Relaxed point defects in KLa5Se8 (I-4)

Each is one defect in a periodic cell, named by the atoms that it adds and removes. Nearby atoms may have rearranged, and its site needn't be the most stable one. Unless it was free, the lattice is the bulk crystal's, which may come from another functional.

One La vacancy (K5La24Se40, net moment 1 μB), relaxed in r2SCAN+rVV10:
69
Lattice="0 9.1413 9.0613 -9.1413 9.1413 18.1225 4.5707 13.712 31.7144" pbc="T T T"
Se -0.734 6.083 8.619
La -3.385 6.837 10.224
Se -0.744 7.462 11.871
La -2.161 10.195 12.394
Se -3.942 7.515 13.108
La -1.231 6.806 14.799
Se 1.614 8.336 15.34
Se -1.787 9.782 15.296
La -4.608 9.078 15.832
La -2.117 12.418 17.045
Se 0.754 12.184 17.864
K 0.047 9.152 18.03
Se -3.018 9.812 18.592
La -5.748 11.341 19.24
Se -2.935 12.991 19.861
La 0.008 13.673 20.441
Se -8.354 10.785 20.906
Se 0.741 10.734 20.997
La -2.196 10.337 21.473
K -4.751 13.567 22.706
Se -1.581 12.98 23.116
Se 1.49 14.345 23.113
Se -8.185 14.009 23.265
La 1.196 11.426 23.874
Se -5.205 12.066 25.542
Se -3.938 15.308 25.453
La -2.279 12.499 26.039
La 2.246 14.922 25.986
La -6.932 14.731 26.11
Se 0.712 12.195 26.756
Se -0.742 15.231 26.751
K -9.118 18.267 27.157
Se -6.109 17.533 27.607
La -3.425 16.018 28.312
Se 2.925 14.451 28.919
Se -6.212 14.422 28.969
La -0.021 13.728 29.454
Se -0.708 16.63 30.019
La -6.978 17.126 30.577
La 2.308 17.094 30.556
Se -3.937 16.918 31.24
Se -5.171 19.541 31.187
Se 1.539 14.396 32.168
La -1.129 16.02 32.931
Se 1.675 17.547 33.507
Se -1.666 18.947 33.469
La -4.706 18.329 34.029
K 0.066 18.271 36.285
Se -6.078 17.572 36.734
Se 3.341 17.695 36.727
Se -3.005 18.955 36.738
La -5.748 20.549 37.447
La 3.326 20.678 37.449
Se -2.936 22.171 37.993
Se 0.67 19.931 39.05
La -2.294 19.463 39.614
Se -5.255 19.795 40.353
K -4.588 22.892 40.773
Se -1.525 22.178 41.193
Se -5.236 21.176 43.591
Se -3.87 24.525 43.554
La -2.277 21.776 44.019
Se -0.646 24.363 44.839
La -3.348 25.152 46.454
Se -2.933 21.978 46.924
Se -0.618 25.759 48.107
Se -3.832 25.88 49.325
Se -1.665 28.102 51.628
La -4.542 27.357 52.012
